Relaxed crystal structures

TaMn2 (Fd-3m), relaxed in r2SCAN:
{"group": "Fd-3m", "origin": 2, "cell": {"a": 6.915}, "sites": [["Ta", "8a", 0.125, 0.125, 0.125], ["Mn", "16d", 0.5, 0.5, 0.5]]}

PaMn2 (Fd-3m), relaxed in r2SCAN:
{"group": "Fd-3m", "origin": 2, "cell": {"a": 7.338}, "sites": [["Pa", "8a", 0.125, 0.125, 0.125], ["Mn", "16d", 0.5, 0.5, 0.5]]}

PaMn2 (Cmcm), relaxed in r2SCAN:
{"group": "Cmcm", "cell": {"a": 5.378, "b": 8.934, "c": 8.764}, "sites": [["Pa", "8f", 0, 0.3434, 0.061], ["Mn", "4a", 0, 0, 0], ["Mn", "4c", 0, 0.8446, 0.25], ["Mn", "8g", 0.248, 0.5965, 0.25]]}

Mn2As (F-43m), relaxed in r2SCAN:
{"group": "F-43m", "cell": {"a": 5.785}, "sites": [["As", "4a", 0, 0, 0], ["Mn", "4b", 0.5, 0.5, 0.5], ["Mn", "4c", 0.25, 0.25, 0.25]]}

Mn2Sb (F-43m), relaxed in r2SCAN:
{"group": "F-43m", "cell": {"a": 6.158}, "sites": [["Sb", "4a", 0, 0, 0], ["Mn", "4b", 0.5, 0.5, 0.5], ["Mn", "4c", 0.25, 0.25, 0.25]]}

Mn2Sb (Cmcm), relaxed in r2SCAN:
{"group": "Cmcm", "cell": {"a": 4.052, "b": 9.882, "c": 5.67}, "sites": [["Mn", "4a", 0, 0, 0], ["Mn", "4c", 0, 0.3404, 0.25], ["Sb", "4c", 0, 0.6445, 0.25]]}

Mn2As (P-43m), relaxed in r2SCAN:
{"group": "P-43m", "cell": {"a": 5.775}, "sites": [["Mn", "4e", 0.7043, 0.7043, 0.7043], ["Mn", "1a", 0, 0, 0], ["Mn", "3d", 0.5, 0, 0], ["As", "4e", 0.2555, 0.2555, 0.2555]]}

Mn2As (R-3m), relaxed in r2SCAN:
{"group": "R-3m", "cell": {"a": 4.198, "c": 19.256}, "sites": [["Mn", "6c", 0, 0, 0.2207], ["Mn", "6c", 0, 0, 0.3663], ["As", "3a", 0, 0, 0], ["As", "3b", 0, 0, 0.5]]}

Mn2As (Pnma), relaxed in r2SCAN:
{"group": "Pnma", "cell": {"a": 6.618, "b": 3.805, "c": 7.313}, "sites": [["Mn", "4c", 0.1298, 0.25, 0.0594], ["Mn", "4c", 0.0359, 0.25, 0.6808], ["As", "4c", 0.7409, 0.25, 0.1229]]}
